Relaxed structures: amorphous Al0.6Y0.4O0.91N0.39 on 4H-SiC

The learned potential PET-MAD made the insulator by melting and quenching. DFT then relaxed each cell, the stacks only partly.

A periodic stack with two interfaces, and hydrogen caps where the channel is cut (Al29C120H24N22O51Si120Y19), relaxed in r2SCAN:
385
Lattice="9.2284 5.328 0 -9.2284 5.328 0 0 0 45.3254" pbc="T T T"
Si 1.554 7.957 0.043
Si 4.618 7.957 0.029
Si -6.144 5.305 0.052
Si -3.043 5.327 0.067
Si 3.081 5.301 0.125
C 0.021 1.746 0.589
C -4.594 4.422 0.612
C -1.53 4.401 0.586
C 1.528 4.402 0.63
C 4.618 4.404 0.636
C 7.679 4.442 0.557
C -6.137 7.071 0.614
C -3.054 7.088 0.645
C 0.016 7.074 0.633
C 6.15 7.083 0.612
C 1.568 9.735 0.63
C 3.095 7.091 0.659
Si 0.005 1.77 2.484
Si -4.611 4.438 2.528
Si -1.531 4.433 2.505
Si 1.529 4.429 2.512
Si 4.622 4.429 2.518
Si 7.686 4.444 2.473
Si -6.153 7.099 2.507
Si -3.071 7.104 2.519
Si 0.002 7.096 2.511
Si 3.08 7.103 2.539
Si 6.154 7.096 2.507
Si 1.54 9.766 2.518
C -1.538 0.888 3.142
C 1.538 0.888 3.142
C -6.152 3.552 3.142
C -3.076 3.552 3.142
C 0 3.552 3.142
C 3.076 3.552 3.142
C 6.152 3.552 3.142
C -4.614 6.216 3.142
C -1.538 6.216 3.142
C 1.538 6.216 3.142
C 4.614 6.216 3.142
C 0 8.88 3.142
Si -1.538 0.888 5.036
Si 1.538 0.888 5.036
Si -6.152 3.552 5.036
Si -3.076 3.552 5.036
Si 0 3.552 5.036
Si 3.076 3.552 5.036
Si 6.152 3.552 5.036
Si -4.614 6.216 5.036
Si -1.538 6.216 5.036
Si 1.538 6.216 5.036
Si 4.614 6.216 5.036
Si 0 8.88 5.036
C -3.076 1.776 5.666
C 0 1.776 5.666
C 3.076 1.776 5.666
C -7.69 4.44 5.666
C -4.614 4.44 5.666
C -1.538 4.44 5.666
C 1.538 4.44 5.666
C 4.614 4.44 5.666
C 7.69 4.44 5.666
C -3.076 7.104 5.666
C 0 7.104 5.666
C 3.076 7.104 5.666
Si -3.076 1.776 7.554
Si 0 1.776 7.554
Si 3.076 1.776 7.554
Si -7.69 4.44 7.554
Si -4.614 4.44 7.554
Si -1.538 4.44 7.554
Si 1.538 4.44 7.554
Si 4.614 4.44 7.554
Si 7.69 4.44 7.554
Si -3.076 7.104 7.554
Si 0 7.104 7.554
Si 3.076 7.104 7.554
C 0 0 8.178
C -4.614 2.664 8.178
C -1.538 2.664 8.178
C 1.538 2.664 8.178
C 4.614 2.664 8.178
C -6.152 5.328 8.178
C -3.076 5.328 8.178
C 0 5.328 8.178
C 3.076 5.328 8.178
C 6.152 5.328 8.178
C -1.538 7.992 8.178
C 1.538 7.992 8.178
Si 0 0 10.071
Si -4.614 2.664 10.071
Si -1.538 2.664 10.071
Si 1.538 2.664 10.071
Si 4.614 2.664 10.071
Si -6.152 5.328 10.071
Si -3.076 5.328 10.071
Si 0 5.328 10.071
Si 3.076 5.328 10.071
Si 6.152 5.328 10.071
Si -1.538 7.992 10.071
Si 1.538 7.992 10.071
C -3.076 1.776 10.702
C 0 1.776 10.702
C 3.076 1.776 10.702
C -7.69 4.44 10.702
C -4.614 4.44 10.702
C -1.538 4.44 10.702
C 1.538 4.44 10.702
C 4.614 4.44 10.702
C 7.69 4.44 10.702
C -3.076 7.104 10.702
C 0 7.104 10.702
C 3.076 7.104 10.702
H -3.076 1.776 11.772
H 0 1.776 11.772
H 3.076 1.776 11.772
H -7.69 4.44 11.772
H -4.614 4.44 11.772
H -1.538 4.44 11.772
H 1.538 4.44 11.772
H 4.614 4.44 11.772
H 7.69 4.44 11.772
H -3.076 7.104 11.772
H 0 7.104 11.772
H 3.076 7.104 11.772
H -3.076 1.776 15.632
H 0 1.776 15.632
H 3.076 1.776 15.632
H -7.69 4.44 15.632
H -4.614 4.44 15.632
H -1.538 4.44 15.632
H 1.538 4.44 15.632
H 4.614 4.44 15.632
H 7.69 4.44 15.632
H -3.076 7.104 15.632
H 0 7.104 15.632
H 3.076 7.104 15.632
C -3.076 1.776 16.702
C 0 1.776 16.702
C 3.076 1.776 16.702
C -7.69 4.44 16.702
C -4.614 4.44 16.702
C -1.538 4.44 16.702
C 1.538 4.44 16.702
C 4.614 4.44 16.702
C 7.69 4.44 16.702
C -3.076 7.104 16.702
C 0 7.104 16.702
C 3.076 7.104 16.702
Si 0 0 17.333
Si -4.614 2.664 17.333
Si -1.538 2.664 17.333
Si 1.538 2.664 17.333
Si 4.614 2.664 17.333
Si -6.152 5.328 17.333
Si -3.076 5.328 17.333
Si 0 5.328 17.333
Si 3.076 5.328 17.333
Si 6.152 5.328 17.333
Si -1.538 7.992 17.333
Si 1.538 7.992 17.333
C 0 0 19.227
C -4.614 2.664 19.227
C -1.538 2.664 19.227
C 1.538 2.664 19.227
C 4.614 2.664 19.227
C -6.152 5.328 19.227
C -3.076 5.328 19.227
C 0 5.328 19.227
C 3.076 5.328 19.227
C 6.152 5.328 19.227
C -1.538 7.992 19.227
C 1.538 7.992 19.227
Si -3.076 1.776 19.85
Si 0 1.776 19.85
Si 3.076 1.776 19.85
Si -7.69 4.44 19.85
Si -4.614 4.44 19.85
Si -1.538 4.44 19.85
Si 1.538 4.44 19.85
Si 4.614 4.44 19.85
Si 7.69 4.44 19.85
Si -3.076 7.104 19.85
Si 0 7.104 19.85
Si 3.076 7.104 19.85
C -3.076 1.776 21.738
C 0 1.776 21.738
C 3.076 1.776 21.738
C -7.69 4.44 21.738
C -4.614 4.44 21.738
C -1.538 4.44 21.738
C 1.538 4.44 21.738
C 4.614 4.44 21.738
C 7.69 4.44 21.738
C -3.076 7.104 21.738
C 0 7.104 21.738
C 3.076 7.104 21.738
Si -1.538 0.888 22.369
Si 1.538 0.888 22.369
Si -6.152 3.552 22.369
Si -3.076 3.552 22.369
Si 0 3.552 22.369
Si 3.076 3.552 22.369
Si 6.152 3.552 22.369
Si -4.614 6.216 22.369
Si -1.538 6.216 22.369
Si 1.538 6.216 22.369
Si 4.614 6.216 22.369
Si 0 8.88 22.369
C -1.538 0.888 24.262
C 1.538 0.888 24.262
C -6.152 3.552 24.262
C -3.076 3.552 24.262
C 0 3.552 24.262
C 3.076 3.552 24.262
C 6.152 3.552 24.262
C -4.614 6.216 24.262
C -1.538 6.216 24.262
C 1.538 6.216 24.262
C 4.614 6.216 24.262
C 0 8.88 24.262
Si -3.078 1.779 24.884
Si -0.003 1.783 24.902
Si 3.074 1.777 24.901
Si -7.677 4.443 24.904
Si -4.621 4.449 24.88
Si -1.54 4.436 24.902
Si 1.534 4.446 24.901
Si 4.612 4.447 24.885
Si 7.678 4.436 24.883
Si -3.071 7.112 24.882
Si 0.006 7.096 24.908
Si 3.063 7.107 24.897
C -3.104 1.796 26.77
C -0.011 1.792 26.815
C 3.073 1.809 26.81
C -1.556 4.435 26.795
C 7.657 4.444 26.767
C -7.673 4.468 26.821
C -4.636 4.481 26.755
C 1.523 4.466 26.791
C 4.598 4.482 26.77
C -3.074 7.144 26.753
C 0.01 7.096 26.809
C 3.042 7.135 26.79
Si -4.658 2.713 27.329
Si 4.625 2.727 27.35
Si 9.198 5.322 27.321
Si 1.536 2.712 27.429
Si -0.025 5.315 27.446
Si -3.092 5.373 27.382
Si 3.058 5.364 27.438
Si 6.123 5.356 27.388
Si -1.521 7.986 27.421
Si -1.575 2.649 27.465
Si -6.124 5.379 27.466
Si 1.519 8.016 27.473
O -4.678 2.739 28.974
O 4.694 2.729 28.999
O 3.044 5.38 29.046
O -1.33 8.027 29.039
O -0.105 10.531 28.956
O 1.505 2.775 29.069
O -0.162 5.131 29.118
N -3.084 5.451 29.075
O 6.037 5.508 29.062
O 1.442 8.18 29.139
N -1.704 2.617 29.233
O -5.904 5.489 29.187
Al -1.749 4.413 29.692
Al -4.394 6.458 29.77
Al 5.862 7.179 29.783
Al -0.056 9.023 29.93
Y 0.332 1.461 30.345
Y 1.764 4.612 30.56
Y -6.003 3.599 30.686
Y 5.544 4.099 30.784
O -1.422 9.024 31.231
O 1.071 9.803 31.221
O -1.974 4.667 31.403
O -4.066 7.221 31.363
N 5.124 7.21 31.464
Y -1.486 6.816 31.672
O 3.608 4.63 31.778
O 1.514 2.665 31.867
O 0.624 6.1 31.887
O -1.007 1.319 32.074
N -5.075 4.677 32.552
Al -2.67 1.662 32.657
Al -3.181 4.466 32.719
Al 4.253 5.98 32.72
Y -5.824 6.797 32.837
Y -0.465 10.003 33.024
N 5.978 5.26 33.117
Y 0.09 2.628 33.57
O -2.569 5.961 33.643
O -0.798 7.883 33.603
N -2.321 3.118 33.714
O -7.924 6 33.775
Y 0.974 6.429 33.95
N 3.243 6.731 34.117
O 0.472 4.498 34.688
Al -2.125 7.31 34.703
Y -5.53 3.672 34.756
Al 6.224 4.756 34.816
O -5.884 7.016 35.12
O -3.532 8.38 35.115
N 7.964 5.048 35.398
Y -1.917 4.416 35.503
Al -7.479 6.252 35.472
O -4.006 4.529 35.931
Al 3.73 6.202 35.93
O 0.768 2.271 35.985
Al 4.163 2.907 36.146
O 5.48 5.715 36.127
N -1.099 6.821 36.097
O -7.304 4.642 36.153
Al 1.215 3.978 36.293
N 3.019 4.455 36.411
Al 7.18 6.24 36.642
O -2.258 2.655 36.816
N 3.598 7.812 36.826
Y -0.504 8.87 36.931
O -0.103 4.604 37.328
Al -3.965 3.532 37.482
Al -6.621 3.857 37.671
Al -1.185 6.013 37.76
O -4.684 7.923 37.863
O -2.52 4.922 38.197
N 7.788 5.816 38.359
Y -0.985 3.053 38.726
Y 3.509 4.397 38.722
N -5.221 4.551 38.653
N 1.029 9.008 38.701
O -1.41 7.438 38.775
O -3.601 2.462 39.026
O 1.801 6.007 39.118
N 1.554 3.163 39.22
Y -4.085 6.367 39.362
Al -0.21 10.269 39.473
Al 6.422 6.28 39.635
Al 1.553 7.582 39.863
Al -4.772 3.42 40
Al 1.117 4.725 40.12
Al 1.949 1.746 40.228
O 5.011 5.401 40.236
O -0.586 4.576 40.372
Al -1.304 7.862 40.501
O 0.714 0.566 40.621
O -1.44 9.643 40.636
O 3.124 7.916 40.827
O -1.883 1.97 40.853
N -5.768 6.674 41.062
O -2.666 6.933 41.181
N 0.359 7.617 41.242
O -3.913 4.144 41.396
O 2.254 4.86 41.475
Y -1.683 4.007 42.089
Y 4.076 6.158 42.127
Y 1.526 9.653 42.175
Y 7.725 5.776 42.434
Al 3.238 1.886 42.78
Al -2.988 7.204 42.887
Al -4.539 4.384 43.007
Al 0.085 7.066 42.953
Al 1.655 4.428 43.069
N 1.76 2.687 43.53
N 0.063 5.268 43.506
N -9.009 5.221 43.565
O -5.988 5.267 43.615
O -3.122 5.304 43.642
O 5.904 5.463 43.61
N -4.509 7.825 43.59
N -1.467 7.809 43.602
O -1.568 2.505 43.651
O -4.689 2.754 43.669
O 1.522 7.9 43.714
O 3.005 5.342 43.816
Si 1.564 2.613 45.241
Si 0.043 10.617 45.235
Si -1.521 2.599 45.292
Si 0.003 5.293 45.27
Si 6.099 5.317 45.262
Si -4.587 7.959 45.284
Si -1.512 7.976 45.29

A periodic stack with two interfaces, and hydrogen caps where the channel is cut (Al29C120H24N22O51Si120Y19), relaxed in r2SCAN:
385
Lattice="9.2284 5.328 0 -9.2284 5.328 0 0 0 45.7" pbc="T T T"
Si 1.514 2.675 0.011
Si -0.009 5.314 0.01
Si 6.181 5.307 0.034
Si 4.629 7.963 -0.001
Si -1.544 2.646 0.077
Si -6.153 5.277 0.121
Si 3.064 5.336 0.094
C -0.004 1.766 0.628
C 3.043 1.758 0.629
C -4.606 4.403 0.628
C -1.562 4.437 0.592
C 4.611 4.43 0.65
C -3.114 7.071 0.594
C -0.006 7.085 0.58
C 3.073 7.119 0.605
C -1.499 9.742 0.609
C 1.527 9.733 0.649
C 1.519 4.432 0.661
C 6.155 7.093 0.65
Si 0.002 1.771 2.525
Si 3.071 1.779 2.52
Si -4.607 4.433 2.52
Si -1.546 4.446 2.504
Si 1.532 4.435 2.534
Si 4.617 4.434 2.519
Si -3.085 7.096 2.486
Si -0.001 7.103 2.49
Si 3.076 7.112 2.509
Si 6.151 7.101 2.533
Si -1.525 9.759 2.5
Si 1.529 9.755 2.523
C -1.538 0.888 3.142
C 1.538 0.888 3.142
C -6.152 3.552 3.142
C -3.076 3.552 3.142
C 0 3.552 3.142
C 3.076 3.552 3.142
C 6.152 3.552 3.142
C -4.614 6.216 3.142
C -1.538 6.216 3.142
C 1.538 6.216 3.142
C 4.614 6.216 3.142
C 0 8.88 3.142
Si -1.538 0.888 5.036
Si 1.538 0.888 5.036
Si -6.152 3.552 5.036
Si -3.076 3.552 5.036
Si 0 3.552 5.036
Si 3.076 3.552 5.036
Si 6.152 3.552 5.036
Si -4.614 6.216 5.036
Si -1.538 6.216 5.036
Si 1.538 6.216 5.036
Si 4.614 6.216 5.036
Si 0 8.88 5.036
C -3.076 1.776 5.666
C 0 1.776 5.666
C 3.076 1.776 5.666
C -7.69 4.44 5.666
C -4.614 4.44 5.666
C -1.538 4.44 5.666
C 1.538 4.44 5.666
C 4.614 4.44 5.666
C 7.69 4.44 5.666
C -3.076 7.104 5.666
C 0 7.104 5.666
C 3.076 7.104 5.666
Si -3.076 1.776 7.554
Si 0 1.776 7.554
Si 3.076 1.776 7.554
Si -7.69 4.44 7.554
Si -4.614 4.44 7.554
Si -1.538 4.44 7.554
Si 1.538 4.44 7.554
Si 4.614 4.44 7.554
Si 7.69 4.44 7.554
Si -3.076 7.104 7.554
Si 0 7.104 7.554
Si 3.076 7.104 7.554
C 0 0 8.178
C -4.614 2.664 8.178
C -1.538 2.664 8.178
C 1.538 2.664 8.178
C 4.614 2.664 8.178
C -6.152 5.328 8.178
C -3.076 5.328 8.178
C 0 5.328 8.178
C 3.076 5.328 8.178
C 6.152 5.328 8.178
C -1.538 7.992 8.178
C 1.538 7.992 8.178
Si 0 0 10.071
Si -4.614 2.664 10.071
Si -1.538 2.664 10.071
Si 1.538 2.664 10.071
Si 4.614 2.664 10.071
Si -6.152 5.328 10.071
Si -3.076 5.328 10.071
Si 0 5.328 10.071
Si 3.076 5.328 10.071
Si 6.152 5.328 10.071
Si -1.538 7.992 10.071
Si 1.538 7.992 10.071
C -3.076 1.776 10.702
C 0 1.776 10.702
C 3.076 1.776 10.702
C -7.69 4.44 10.702
C -4.614 4.44 10.702
C -1.538 4.44 10.702
C 1.538 4.44 10.702
C 4.614 4.44 10.702
C 7.69 4.44 10.702
C -3.076 7.104 10.702
C 0 7.104 10.702
C 3.076 7.104 10.702
H -3.076 1.776 11.772
H 0 1.776 11.772
H 3.076 1.776 11.772
H -7.69 4.44 11.772
H -4.614 4.44 11.772
H -1.538 4.44 11.772
H 1.538 4.44 11.772
H 4.614 4.44 11.772
H 7.69 4.44 11.772
H -3.076 7.104 11.772
H 0 7.104 11.772
H 3.076 7.104 11.772
H -3.076 1.776 15.632
H 0 1.776 15.632
H 3.076 1.776 15.632
H -7.69 4.44 15.632
H -4.614 4.44 15.632
H -1.538 4.44 15.632
H 1.538 4.44 15.632
H 4.614 4.44 15.632
H 7.69 4.44 15.632
H -3.076 7.104 15.632
H 0 7.104 15.632
H 3.076 7.104 15.632
C -3.076 1.776 16.702
C 0 1.776 16.702
C 3.076 1.776 16.702
C -7.69 4.44 16.702
C -4.614 4.44 16.702
C -1.538 4.44 16.702
C 1.538 4.44 16.702
C 4.614 4.44 16.702
C 7.69 4.44 16.702
C -3.076 7.104 16.702
C 0 7.104 16.702
C 3.076 7.104 16.702
Si 0 0 17.333
Si -4.614 2.664 17.333
Si -1.538 2.664 17.333
Si 1.538 2.664 17.333
Si 4.614 2.664 17.333
Si -6.152 5.328 17.333
Si -3.076 5.328 17.333
Si 0 5.328 17.333
Si 3.076 5.328 17.333
Si 6.152 5.328 17.333
Si -1.538 7.992 17.333
Si 1.538 7.992 17.333
C 0 0 19.227
C -4.614 2.664 19.227
C -1.538 2.664 19.227
C 1.538 2.664 19.227
C 4.614 2.664 19.227
C -6.152 5.328 19.227
C -3.076 5.328 19.227
C 0 5.328 19.227
C 3.076 5.328 19.227
C 6.152 5.328 19.227
C -1.538 7.992 19.227
C 1.538 7.992 19.227
Si -3.076 1.776 19.85
Si 0 1.776 19.85
Si 3.076 1.776 19.85
Si -7.69 4.44 19.85
Si -4.614 4.44 19.85
Si -1.538 4.44 19.85
Si 1.538 4.44 19.85
Si 4.614 4.44 19.85
Si 7.69 4.44 19.85
Si -3.076 7.104 19.85
Si 0 7.104 19.85
Si 3.076 7.104 19.85
C -3.076 1.776 21.738
C 0 1.776 21.738
C 3.076 1.776 21.738
C -7.69 4.44 21.738
C -4.614 4.44 21.738
C -1.538 4.44 21.738
C 1.538 4.44 21.738
C 4.614 4.44 21.738
C 7.69 4.44 21.738
C -3.076 7.104 21.738
C 0 7.104 21.738
C 3.076 7.104 21.738
Si -1.538 0.888 22.369
Si 1.538 0.888 22.369
Si -6.152 3.552 22.369
Si -3.076 3.552 22.369
Si 0 3.552 22.369
Si 3.076 3.552 22.369
Si 6.152 3.552 22.369
Si -4.614 6.216 22.369
Si -1.538 6.216 22.369
Si 1.538 6.216 22.369
Si 4.614 6.216 22.369
Si 0 8.88 22.369
C -1.538 0.888 24.262
C 1.538 0.888 24.262
C -6.152 3.552 24.262
C -3.076 3.552 24.262
C 0 3.552 24.262
C 3.076 3.552 24.262
C 6.152 3.552 24.262
C -4.614 6.216 24.262
C -1.538 6.216 24.262
C 1.538 6.216 24.262
C 4.614 6.216 24.262
C 0 8.88 24.262
Si -3.078 1.78 24.888
Si 0.004 1.774 24.893
Si 3.081 1.783 24.891
Si -7.692 4.446 24.887
Si -4.611 4.443 24.868
Si -1.533 4.443 24.894
Si 1.539 4.447 24.897
Si 4.619 4.433 24.899
Si 7.684 4.444 24.935
Si -3.074 7.103 24.9
Si 0.005 7.096 24.884
Si 3.07 7.104 24.869
C -4.604 4.465 26.737
C 3.063 7.118 26.727
C -3.085 1.816 26.775
C 0.013 1.787 26.776
C 3.092 1.799 26.782
C -1.519 4.447 26.786
C 4.628 4.437 26.78
C -7.687 4.46 26.781
C 1.553 4.464 26.787
C -3.054 7.096 26.787
C 0.024 7.094 26.759
C 7.674 4.456 26.912
Si -6.129 5.35 27.318
Si -4.657 2.701 27.357
Si -1.529 2.678 27.372
Si 1.56 2.701 27.381
Si -3.052 5.313 27.382
Si 3.101 5.358 27.369
Si 6.089 5.403 27.436
Si -1.497 7.938 27.4
Si 1.542 7.998 27.358
Si 0.019 0.034 27.502
Si 0.017 5.329 27.465
Si -4.581 7.989 27.484
O -1.393 2.647 29.015
O 1.51 2.758 29.034
O -3.147 5.246 29.038
O -6.07 5.314 29.023
O 3.256 5.435 28.989
O -1.368 7.789 29.045
O 4.412 8.033 28.955
O 1.477 8.155 29.009
O -0.009 5.363 29.093
O 5.891 5.581 29.11
N 0.19 0.137 29.24
N -4.532 7.871 29.205
Al -7.538 4.476 29.707
Al 0.09 1.925 29.764
Al -4.552 6.091 29.783
Al 4.534 6.636 29.995
Y -2.418 9.221 30.172
Y 3.172 3.729 30.479
Y 0.118 6.959 30.534
Y -2.098 3.935 30.801
O -3.673 2.254 31.192
O -0.231 2.65 31.335
O 3.31 6.114 31.316
O -4.338 5.472 31.413
O 1.939 9.313 31.363
O 2.474 1.974 31.545
O 5.473 3.299 31.763
O -0.789 5.484 31.942
N -0.953 8.741 31.961
Y -5.1 3.495 32.375
Al 0.581 9.634 32.502
Al 1.066 2.139 32.612
O 0.123 0.651 32.799
Al 3.104 5.754 33.004
Y -4.934 7.094 32.953
Al -2.473 8.88 33.016
O 3.208 4.034 33.106
O -2.699 3.551 33.157
Y -1.692 1.597 33.616
Al -0.29 5.101 33.575
O 6.241 5.186 33.741
O 0.301 3.398 33.831
O 1.347 5.959 33.849
O 3.567 7.211 33.897
N 1.52 9.259 34.064
O 2.366 1.651 34.167
N -4.838 5.034 34.291
Al -3.093 4.721 34.362
N -3.167 7.99 34.525
Al 1.908 7.54 34.606
Al -6.578 5.303 34.792
N -1.539 5.405 35.046
Y 2.238 3.648 35.082
Al 5.574 4.328 35.168
O 8.418 5.756 35.345
Al 0.309 9.728 35.448
O 3.988 4.884 35.701
Al -1.925 7.184 35.667
N -0.348 8.097 35.909
O -2.605 2.25 36.233
O 2.344 7.305 36.323
N -7.506 5.264 36.398
Y 4.477 6.862 36.726
O 1.086 2.981 36.846
O 6.289 4.809 36.835
Al 7.552 6.151 36.8
Y -0.825 4.115 36.864
Al 0.782 7.415 37.156
O -2.848 7.126 37.369
Al 1.218 1.372 37.55
O 0.157 5.889 37.741
Al -6.86 4.422 37.868
O -5.268 3.669 38.061
Al -3.088 8.782 38.054
N -0.545 0.99 38.249
O -2.05 4.507 38.578
N 1.04 8.622 38.578
Y -4.003 5.495 38.695
N -6.618 6.095 38.797
O 4.843 6.719 38.93
O -1.681 8.912 39.066
Al -0.32 9.99 39.068
O 4.806 3.544 39.152
Y -1.102 6.691 39.376
Al 4.114 8.139 39.676
Y -1.927 2.947 40.212
O -4 3.957 40.432
Al -7.32 5.859 40.428
Al 1.251 8.393 40.422
O -3.046 6.435 40.522
Y 5.02 5.298 40.629
N 0.485 10.148 40.749
Y -4.842 7.766 41.027
N 2.93 7.974 41.066
N 0.017 7.283 41.305
N -0.805 4.053 41.636
N 3.254 4.417 41.646
O 6.252 6.931 41.63
O 6.26 3.734 41.722
N -6.321 6.197 41.837
Y 1.899 6.384 42.421
Y -5.057 4.228 42.498
Y -1.706 6.039 42.506
Y -0.597 9.264 42.54
Al -0.162 3.512 43.221
Al 3.031 3.751 43.323
Al -7.347 6.276 43.356
Al 6.264 6.98 43.364
Al 5.993 3.625 43.45
N 1.475 2.72 43.904
N 4.461 2.789 43.942
O -3.226 5.193 43.938
N -1.73 7.924 43.943
O -4.406 2.584 44.016
O -0.043 5.163 44.033
N 6.291 5.326 44.038
O -8.891 5.44 44.002
O 1.506 7.977 43.974
O -1.532 2.592 44.075
O -6.183 5.23 44.191
O 2.902 5.313 44.169
Si -3.126 5.306 45.595
Si -1.568 7.946 45.635
Si 1.523 7.981 45.612
Si 4.569 2.642 45.658
Si -9.185 5.322 45.681
